Relaxed surfaces of PbO2 (Pa-3)

Miller indices refer to the conventional cell with roughly a = 5.4 Å. A slab's termination, or an adsorbate's site, needn't be the most stable one. Unless it was free, the lattice is the bulk crystal's, which may come from another functional.

A (221) slab (48 O and 24 Pb atoms), relaxed in r2SCAN with the first 26 atoms held:
72
Lattice="7.5898 0 0 3.7949 11.3847 0 0 0 25.1898" pbc="T T F"
O 3.795 0.413 10.788
O 6.35 4.234 10.824
O 1.897 3.137 11.134
O 5.692 6.983 11.098
Pb 5.692 10.752 11.116
Pb 9.487 10.752 11.116
O 8.829 5.886 11.408
O 3.795 9.707 11.444
O 6.932 1.071 11.719
Pb 3.795 7.59 12.011
Pb 7.59 7.59 12.011
O 4.453 2.724 12.303
O 3.795 5.473 12.577
O 6.35 9.293 12.613
O 1.897 0.658 12.887
Pb 1.897 4.427 12.905
Pb 5.692 4.427 12.905
O 9.487 8.197 12.923
O 7.59 3.382 13.233
O 8.829 10.946 13.197
O 6.932 6.131 13.507
Pb 3.795 1.265 13.8
Pb 7.59 1.265 13.8
O 4.453 7.784 14.092
O 2.556 2.969 14.402
O 3.795 10.533 14.366
O 4.247 10.484 6.955
O 7.64 10.353 7.121
Pb 5.588 0.626 7.412
O 9.654 7.717 7.617
Pb 2.064 0.05 7.814
O 5.121 7.159 7.78
O 7.005 4.463 7.914
O 3.434 1.601 8.044
Pb 3.852 8.754 8.29
O 8.15 4.055 8.541
Pb 8.009 8.815 8.485
O 9.841 10.318 8.941
O 7.609 6.861 9.196
O 5.838 9.672 9.191
O 5.78 1.921 9.292
O 3.778 4.565 9.319
Pb 5.69 5.762 9.266
Pb 9.519 5.829 9.267
O 1.1 0.831 9.612
O 3.204 7.411 9.982
Pb 3.831 2.506 10.121
Pb 7.569 2.556 10.31
O 8.207 9.086 10.614
Pb 5.688 9.485 14.726
Pb 9.39 9.469 14.651
O 5.668 1.711 14.872
O 1.861 5.459 14.886
O 5.223 4.537 14.992
O 7.551 8.429 15.013
O 7.001 11.13 15.227
Pb 3.963 6.231 15.655
Pb 7.49 6.299 15.652
O 0.743 1.608 15.82
O 10.062 7.765 16.348
Pb 1.921 3.462 16.368
O 5.723 6.981 16.548
Pb 5.437 3.082 16.597
O 9.371 10.43 16.555
O 7.528 4.272 16.685
Pb 7.344 0.105 16.942
O 3.493 2.046 16.976
O 5.128 10.154 16.972
O 3.589 4.661 17.106
O 9.072 7.176 17.065
Pb 7.326 11.22 17.423
O 6.212 1.578 17.935

A (221) slab (48 O and 24 Pb atoms), relaxed in r2SCAN with the first 27 atoms held:
72
Lattice="7.5898 0 0 3.7949 11.3847 0 0 0 24.8615" pbc="T T F"
O 6.932 3.601 10.496
Pb 3.795 10.12 10.788
Pb 7.59 10.12 10.788
O 4.453 5.254 11.08
O 2.556 0.439 11.39
O 3.795 8.003 11.354
O 1.897 3.188 11.664
Pb 5.692 6.957 11.682
Pb 9.487 6.957 11.682
O 9.487 10.727 11.7
O 5.034 2.091 11.974
O 7.59 5.912 12.011
O 6.932 8.661 12.285
Pb 3.795 3.795 12.577
Pb 7.59 3.795 12.577
O 4.453 10.314 12.869
O 7.59 1.678 13.143
O 2.556 5.499 13.179
Pb 1.897 0.632 13.471
Pb 5.692 0.632 13.471
O 5.692 4.402 13.489
O 9.487 8.248 13.453
O 5.034 7.151 13.763
O 7.59 10.972 13.8
O 3.137 2.336 14.074
Pb 3.795 8.855 14.366
Pb 7.59 8.855 14.366
Pb 4.049 0.231 7.23
Pb 7.637 0.16 7.373
O 7.99 6.669 7.523
O 7.584 9.305 7.523
O 6.009 1.59 7.771
O 5.674 4.562 7.841
O 4.065 7.149 7.815
O 2.085 0.841 8.027
Pb 6.005 8.069 8.153
Pb 9.517 7.948 8.285
O 1.366 3.503 8.388
O 10.65 9.699 8.676
Pb 7.553 4.932 8.803
Pb 4.045 5.109 8.99
O 4.466 0.143 9.376
O 3.86 2.992 9.505
O 2.168 6.015 9.591
O 6.254 6.582 9.642
Pb 1.955 1.982 9.832
O 5.708 9.472 9.812
O 7.634 0.726 9.878
Pb 5.7 1.89 9.875
O 8.662 8.336 10.223
O 8.121 4.023 14.71
O 10.152 10.468 14.944
O 5.714 9.447 15.242
O 3.691 4.595 15.294
Pb 5.651 5.654 15.308
Pb 9.424 5.692 15.261
O 7.564 6.853 15.252
O 5.635 1.591 15.366
O 1.28 0.936 15.573
O 3.268 7.394 16.058
Pb 7.476 2.568 16.226
Pb 3.877 2.686 16.152
O 5.894 3.988 16.665
O 4.389 6.94 16.694
O 8.004 9.794 16.681
Pb 5.933 10.824 16.919
Pb 9.716 11.044 16.985
O 1.799 3.457 17.211
O 1.651 4.802 17.341
O 3.645 0.966 17.368
O 4.086 10.054 17.513
O 6.8 1.344 17.827

A (100) slab (16 O and 8 Pb atoms), relaxed in r2SCAN with the first 10 atoms held:
24
Lattice="5.3668 0 0 0 5.3668 0 0 0 25.1536" pbc="T T F"
Pb 0 0 10.77
Pb 2.683 2.683 10.77
O 4.49 1.807 11.646
O 3.56 4.49 11.646
O 1.807 1.807 12.577
O 0.876 4.49 12.577
Pb 2.683 0 13.453
Pb 0 2.683 13.453
O 4.49 0.876 14.33
O 3.56 3.56 14.33
O 1.3 4.621 6.967
Pb 0.2 2.585 7.961
Pb 2.614 5.084 8.366
O 3.617 3.254 8.906
O 4.37 0.623 8.953
O 1.567 1.156 9.715
O 1.098 3.82 9.772
O 1.882 0.707 15.342
O 0.846 3.425 15.315
Pb 2.673 2.59 16.113
Pb 5.255 5.18 16.125
O 3.795 4.012 17.168
O 1.219 2.079 17.903
O 0.778 0.875 18.021

A (311) slab (56 O and 28 Pb atoms), relaxed in r2SCAN:
84
Lattice="7.5898 0 0 3.7949 12.5863 0 0 0 25.2186" pbc="T T F"
O 10.918 11.832 6.737
O 2.936 8.296 7.44
O 3.242 3.653 7.464
O 5.767 10.105 7.577
O 4.11 7.644 7.653
Pb 7.808 5.879 7.768
O 3.574 0.289 7.889
O 1.326 1.582 7.903
Pb 5.183 12.059 7.905
Pb 9.388 12.384 7.935
Pb 3.831 5.479 8.196
O 5.648 2.013 8.3
O 7.523 7.944 8.648
O 5.863 5.509 8.822
Pb 3.505 2.181 9.023
O 2.117 6.423 9.243
O 8.727 10.725 9.227
O 8.263 4.249 9.276
Pb 5.712 8.894 9.33
Pb 7.497 2.261 9.403
Pb 9.445 8.68 9.399
O 7.173 0.046 9.469
O 3.763 9.631 9.941
O 5.753 11.532 9.994
O 3.762 4.313 10.171
O 1.885 2.069 10.496
O 4.51 0.92 10.788
O 4.951 7.317 10.836
Pb 1.789 5.056 10.949
Pb 5.656 5.213 10.994
Pb 7.661 11.477 11.004
O 6.385 3.112 11.083
O 6.975 9.389 11.071
Pb 3.922 11.44 11.166
O 7.559 6.167 11.394
O 9.498 8.252 11.551
O 9.531 11.166 12.08
O 7.579 0.731 12.247
O 3.154 5.899 12.45
Pb 1.897 1.716 12.609
Pb 5.692 1.716 12.609
O 1.261 3.816 12.619
Pb 3.795 8.009 12.609
Pb 7.59 8.009 12.609
O 6.329 12.203 12.6
O 4.436 10.12 12.769
O 3.806 2.702 12.971
O 5.648 4.853 13.139
O 5.682 7.767 13.668
O 7.621 9.852 13.824
O 4.999 0.32 14.135
Pb 3.667 4.579 14.053
O 8.205 6.63 14.147
Pb 7.518 4.542 14.214
Pb 9.523 10.806 14.224
Pb 5.801 10.963 14.27
O 6.875 2.513 14.431
O 2.639 8.702 14.383
O 1.91 1.364 14.722
O 3.828 11.705 15.048
O 1.837 4.487 15.225
O 3.827 6.388 15.278
O 4.212 3.387 15.749
Pb 3.888 1.172 15.816
Pb 5.735 7.339 15.82
Pb 9.468 7.125 15.889
O 6.917 11.77 15.942
O 6.453 5.294 15.991
O 5.473 9.596 15.975
Pb 7.879 1.251 16.196
O 9.316 10.51 16.396
O 7.657 8.074 16.571
O 5.737 1.419 16.918
Pb 3.759 10.54 17.023
O 2.469 1.851 17.316
O 7.811 3.144 17.329
Pb 5.792 3.635 17.284
Pb 2.407 3.96 17.314
Pb 7.371 10.14 17.451
O 1.823 5.914 17.641
O 3.479 8.375 17.566
O 4.653 7.723 17.778
O 4.348 12.366 17.755
O 4.262 4.187 18.481

A (210) slab (40 O and 20 Pb atoms), relaxed in r2SCAN with the first 22 atoms held:
60
Lattice="5.3668 0 0 0 12.0005 0 0 0 25.6124" pbc="T T F"
O 0.876 0.392 10.834
Pb 0 2.4 10.81
O 4.49 4.408 10.786
O 1.807 6.392 10.834
Pb 2.683 8.4 10.81
O 3.56 10.409 10.786
O 1.807 3.576 11.202
O 0.876 9.576 11.202
Pb 2.683 0 12.01
Pb 0 6 12.01
O 4.49 2.424 12.818
O 3.56 8.425 12.818
O 1.807 1.592 13.235
Pb 2.683 3.6 13.21
O 3.56 5.608 13.186
O 0.876 7.592 13.235
Pb 0 9.6 13.21
O 4.49 11.609 13.186
O 0.876 4.776 13.602
O 1.807 10.776 13.602
Pb 0 1.2 14.41
Pb 2.683 7.2 14.41
Pb 5.198 3.874 7.19
Pb 2.852 9.874 7.19
O 4.066 5.763 7.989
O 3.984 11.764 7.989
O 1.258 5.35 8.191
O 1.426 11.351 8.191
O 3.34 3.108 8.256
O 4.71 9.109 8.256
Pb 2.503 1.17 8.651
Pb 0.181 7.17 8.651
O 0.683 2.354 8.757
O 2 8.354 8.757
Pb 2.767 4.816 9.556
Pb 5.283 10.817 9.556
O 3.568 1.228 10.487
O 4.482 7.228 10.487
O 3.725 3.529 15.268
O 4.325 9.529 15.268
O 3.607 0.73 15.643
Pb 0.097 4.745 15.618
O 4.443 6.73 15.643
Pb 2.587 10.745 15.618
O 1.016 2.734 15.739
O 1.668 8.734 15.739
O 1.952 5.792 15.858
O 0.731 11.792 15.858
Pb 2.832 2.357 16.942
Pb 5.218 8.358 16.942
Pb 2.906 5.958 17.797
Pb 5.145 11.959 17.797
O 5.225 5.371 17.885
O 2.825 11.371 17.885
O 4.63 1.886 18.11
O 3.42 7.886 18.11
O 2.044 0.503 18.168
O 2.561 4.008 18.248
O 0.639 6.503 18.168
O 0.122 10.008 18.248

A (111) slab (128 O and 64 Pb atoms), relaxed in r2SCAN with the first 84 atoms held:
192
Lattice="7.5898 0 0 0 26.2918 0 0 0 26.8141" pbc="T T F"
O 3.795 2.191 11.32
O 0 8.764 11.32
O 3.795 15.337 11.32
O 0 21.91 11.32
Pb 0 0 11.352
Pb 3.795 0 11.352
Pb 1.897 3.286 11.352
Pb 5.692 3.286 11.352
O 0 4.382 11.383
Pb 0 6.573 11.352
Pb 3.795 6.573 11.352
Pb 1.897 9.859 11.352
Pb 5.692 9.859 11.352
O 3.795 10.955 11.383
Pb 0 13.146 11.352
Pb 3.795 13.146 11.352
Pb 1.897 16.432 11.352
Pb 5.692 16.432 11.352
O 0 17.528 11.383
Pb 0 19.719 11.352
Pb 3.795 19.719 11.352
Pb 1.897 23.005 11.352
Pb 5.692 23.005 11.352
O 3.795 24.101 11.383
O 0.658 1.811 12.395
O 5.034 5.098 12.395
O 1.897 6.237 12.395
O 4.453 8.384 12.395
O 1.239 11.67 12.395
O 5.692 12.81 12.395
O 0.658 14.957 12.395
O 5.034 18.243 12.395
O 1.897 19.383 12.395
O 4.453 21.53 12.395
O 1.239 24.816 12.395
O 5.692 25.956 12.395
O 3.137 0.38 13.407
O 5.692 2.527 13.407
O 2.556 3.666 13.407
O 6.932 6.953 13.407
O 1.897 9.1 13.407
O 6.35 10.239 13.407
O 3.137 13.526 13.407
O 5.692 15.673 13.407
O 2.556 16.812 13.407
O 6.932 20.099 13.407
O 1.897 22.245 13.407
O 6.35 23.385 13.407
O 0 4.382 14.419
O 3.795 10.955 14.419
O 0 17.528 14.419
O 3.795 24.101 14.419
O 0 0 14.482
Pb 0 2.191 14.45
Pb 3.795 2.191 14.45
Pb 1.897 5.477 14.45
Pb 5.692 5.477 14.45
O 3.795 6.573 14.482
Pb 0 8.764 14.45
Pb 3.795 8.764 14.45
Pb 1.897 12.05 14.45
Pb 5.692 12.05 14.45
O 0 13.146 14.482
Pb 0 15.337 14.45
Pb 3.795 15.337 14.45
Pb 1.897 18.623 14.45
Pb 5.692 18.623 14.45
O 3.795 19.719 14.482
Pb 0 21.91 14.45
Pb 3.795 21.91 14.45
Pb 1.897 25.196 14.45
Pb 5.692 25.196 14.45
O 5.034 0.716 15.494
O 1.897 1.855 15.494
O 4.453 4.002 15.494
O 1.239 7.289 15.494
O 5.692 8.428 15.494
O 0.658 10.575 15.494
O 5.034 13.861 15.494
O 1.897 15.001 15.494
O 4.453 17.148 15.494
O 1.239 20.434 15.494
O 5.692 21.574 15.494
O 0.658 23.721 15.494
O 2.85 25.309 6.938
O 6.991 15.686 7.088
O 6.403 18.963 7.054
O 3.143 22.058 7.114
O 5.707 11.337 7.151
O 2.529 12.312 7.154
O 1.893 18.192 7.244
O 3.46 8.885 7.363
O 5.781 24.648 7.362
O 3.615 2.138 7.588
O 3.263 6.049 7.728
O 0.098 8.864 7.714
O 3.805 15.33 7.684
O 0.085 21.836 7.812
Pb 7.589 17.492 8.03
O 0.328 26.148 8.036
Pb 5.811 0.782 8.079
Pb 5.523 7.729 8.095
Pb 3.846 10.949 8.144
Pb 3.851 23.841 8.052
Pb 7.467 4.405 8.189
O 0.043 13.168 8.182
Pb 2.031 20.683 8.228
Pb 2.311 0.564 8.27
Pb 1.894 7.805 8.289
Pb 7.453 10.967 8.284
Pb 2.08 14.033 8.289
Pb 5.808 14.441 8.292
Pb 3.573 17.43 8.317
O 3.933 19.599 8.289
Pb 5.919 20.558 8.316
Pb 7.542 23.969 8.302
Pb 3.446 4.088 8.448
O 1.497 3.113 9.123
O 1.514 16.047 9.135
O 5.518 3.881 9.197
O 0.536 6.334 9.185
O 1.848 10.494 9.236
O 4.384 13.02 9.204
O 5.572 16.993 9.197
O 0.506 19.47 9.232
O 5.248 22.505 9.185
O 5.231 9.604 9.287
O 1.881 23.759 9.278
O 4.205 25.984 9.255
O 6.409 1.439 10.252
O 5.629 6.878 10.267
O 2.614 8.043 10.294
O 6.926 11.384 10.343
O 1.908 13.44 10.345
O 6.465 14.683 10.327
O 3.058 17.94 10.347
O 2.587 21.188 10.295
O 6.865 24.509 10.295
O 1.879 0.467 10.38
O 3.123 4.784 10.425
O 5.705 19.979 10.373
O 6.236 5.748 16.509
O 5.792 11.309 16.479
O 1.964 17.935 16.484
O 7 2.37 16.621
O 7.057 15.647 16.611
O 3.255 22.162 16.573
O 5.788 24.623 16.618
O 2.355 25.578 16.638
O 1.991 4.939 16.661
O 3.204 9.139 16.697
O 2.236 12.385 16.687
O 6.108 18.961 16.718
Pb 3.878 11.084 17.44
Pb 5.607 0.879 17.541
Pb 1.786 1.243 17.543
Pb 3.949 4.356 17.547
Pb 1.915 7.382 17.52
Pb 0.13 11.07 17.526
O 3.701 15.368 17.503
Pb 3.846 17.585 17.531
Pb 5.497 21.011 17.547
Pb 0.167 24.143 17.535
O 3.793 2.161 17.632
Pb 5.972 7.608 17.611
O 0.289 8.854 17.606
Pb 5.593 14.245 17.621
Pb 1.676 14.518 17.55
Pb 0.109 17.661 17.632
Pb 1.79 20.87 17.57
O 7.481 21.953 17.6
Pb 7.541 4.316 17.737
Pb 3.783 24.122 17.773
O 3.84 6.564 18.036
O 3.733 19.774 18.025
O 7.567 13.229 18.051
O 0.009 26.284 18.096
O 0.316 6.326 18.537
O 4.43 12.761 18.582
O 1.882 23.494 18.594
O 1.321 2.971 18.665
O 5.655 4.026 18.711
O 1.345 16.273 18.68
O 0.701 19.442 18.655
O 5.013 22.676 18.734
O 4.381 25.94 18.722
O 5.292 9.613 18.872
O 5.717 17.053 18.879
O 2.016 10.706 19.137
O 6.31 10.299 19.318
O 5.754 15.801 19.335
O 2.025 11.257 20.259
